Relaxed structures: Fm-3m Cu(111) on Fm-3m ThGe(100)

10 cells of Cu(111) on 3 of ThGe(100), with [1-21] along [011]; the film is strained by +2.1% and −1.8% in the plane and +0.1% along its normal. The learned potential PET-MAD placed the film on the substrate, for up to three pairs of terminations. DFT then relaxed up to 6 Å on each side of the interface, with the rest of the substrate held and the rest of the film rigid, and the same atoms of each slab alone.

The interface (Cu60Ge12Th12), relaxed in r2SCAN+rVV10:
84
Lattice="4.2951 0 0 0 12.8853 0 0 0 35.84" pbc="T T F"
Ge 0.007 0 7.088
Ge 0.007 4.295 7.088
Ge 0.007 8.59 7.088
Th 2.153 2.148 7.256
Th 2.153 6.444 7.256
Th 2.153 10.739 7.256
Th 0.002 0.004 10.206
Ge 2.146 2.153 10.188
Th 0.002 4.299 10.206
Ge 2.146 6.448 10.188
Th 0.002 8.595 10.206
Ge 2.146 10.743 10.188
Ge 4.295 -0.001 13.196
Th 2.151 2.151 13.22
Ge 0.004 4.298 13.161
Th 2.15 6.446 13.221
Ge 4.294 8.597 13.197
Th 2.142 10.741 13.245
Th 4.277 0.02 16.133
Th 0.015 4.296 16.074
Th 4.277 8.573 16.134
Ge 2.18 2.18 16.322
Ge 2.179 6.412 16.323
Ge 2.128 10.74 16.422
Cu 1.305 1.714 18.557
Cu 3.445 2.97 18.593
Cu 1.356 4.305 18.645
Cu 3.447 5.638 18.591
Cu 1.308 6.894 18.558
Cu 1.394 9.475 18.609
Cu 3.546 10.746 18.551
Cu 1.394 12.016 18.609
Cu 3.449 0.456 18.79
Cu 3.451 8.153 18.794
Cu 0.664 3.007 20.647
Cu 0.664 5.6 20.648
Cu 0.705 0.435 20.663
Cu 2.803 1.752 20.741
Cu 2.829 4.304 20.667
Cu 2.803 6.855 20.741
Cu 0.707 8.172 20.664
Cu 2.829 9.488 20.722
Cu 0.674 10.746 20.67
Cu 2.829 12.005 20.721
Cu 2.183 0.436 22.746
Cu 0.041 1.727 22.721
Cu 2.174 3.029 22.739
Cu 0.032 4.303 22.719
Cu 2.174 5.578 22.739
Cu 0.041 6.88 22.722
Cu 2.184 8.171 22.747
Cu 0.041 9.454 22.731
Cu 0.041 12.039 22.73
Cu 2.177 10.747 22.751
Cu 3.666 0.438 24.785
Cu 1.518 1.726 24.785
Cu 3.666 3.015 24.785
Cu 1.518 4.304 24.785
Cu 3.666 5.592 24.785
Cu 1.518 6.881 24.785
Cu 3.666 8.169 24.785
Cu 1.518 9.458 24.785
Cu 3.666 10.746 24.785
Cu 1.518 12.035 24.785
Cu 0.828 0.433 26.815
Cu 2.976 1.722 26.815
Cu 0.828 3.01 26.815
Cu 2.976 4.299 26.815
Cu 0.828 5.588 26.815
Cu 2.976 6.876 26.815
Cu 0.828 8.165 26.815
Cu 2.976 9.453 26.815
Cu 0.828 10.742 26.815
Cu 2.976 12.03 26.815
Cu 2.29 0.434 28.837
Cu 0.143 1.722 28.837
Cu 2.29 3.011 28.837
Cu 0.143 4.299 28.837
Cu 2.29 5.588 28.837
Cu 0.143 6.876 28.837
Cu 2.29 8.165 28.837
Cu 0.143 9.453 28.837
Cu 2.29 10.742 28.837
Cu 0.143 12.03 28.837

The strained slab of Fm-3m Cu(111) alone (Cu60), relaxed in r2SCAN+rVV10:
60
Lattice="4.2951 0 0 0 12.8853 0 0 0 24" pbc="T T F"
Cu 3.489 0.441 6.894
Cu 1.341 1.73 6.894
Cu 3.489 3.018 6.894
Cu 1.341 4.306 6.895
Cu 3.489 5.595 6.894
Cu 1.341 6.883 6.894
Cu 3.489 8.172 6.894
Cu 1.341 9.461 6.894
Cu 3.489 10.749 6.894
Cu 1.341 12.038 6.894
Cu 0.68 0.441 8.925
Cu 2.828 1.73 8.925
Cu 0.68 3.018 8.925
Cu 2.828 4.306 8.925
Cu 0.68 5.595 8.925
Cu 2.828 6.884 8.925
Cu 0.68 8.172 8.925
Cu 2.828 9.461 8.925
Cu 0.68 10.749 8.925
Cu 2.828 12.038 8.925
Cu 2.183 0.441 10.966
Cu 0.035 1.729 10.966
Cu 2.183 3.018 10.966
Cu 0.035 4.306 10.967
Cu 2.183 5.595 10.966
Cu 0.035 6.883 10.966
Cu 2.183 8.172 10.966
Cu 0.035 9.461 10.966
Cu 2.183 10.749 10.966
Cu 0.035 12.037 10.966
Cu 3.654 0.441 13.017
Cu 1.506 1.729 13.017
Cu 3.654 3.018 13.017
Cu 1.506 4.306 13.017
Cu 3.654 5.595 13.017
Cu 1.506 6.883 13.017
Cu 3.654 8.172 13.017
Cu 1.506 9.461 13.017
Cu 3.654 10.749 13.017
Cu 1.506 12.038 13.017
Cu 0.816 0.436 15.046
Cu 2.963 1.725 15.046
Cu 0.816 3.013 15.046
Cu 2.963 4.302 15.046
Cu 0.816 5.59 15.046
Cu 2.963 6.879 15.046
Cu 0.816 8.168 15.046
Cu 2.963 9.456 15.046
Cu 0.816 10.745 15.046
Cu 2.963 12.033 15.046
Cu 2.278 0.437 17.069
Cu 0.131 1.725 17.069
Cu 2.278 3.014 17.069
Cu 0.131 4.302 17.069
Cu 2.278 5.591 17.069
Cu 0.131 6.879 17.069
Cu 2.278 8.168 17.069
Cu 0.131 9.456 17.069
Cu 2.278 10.745 17.069
Cu 0.131 12.033 17.069
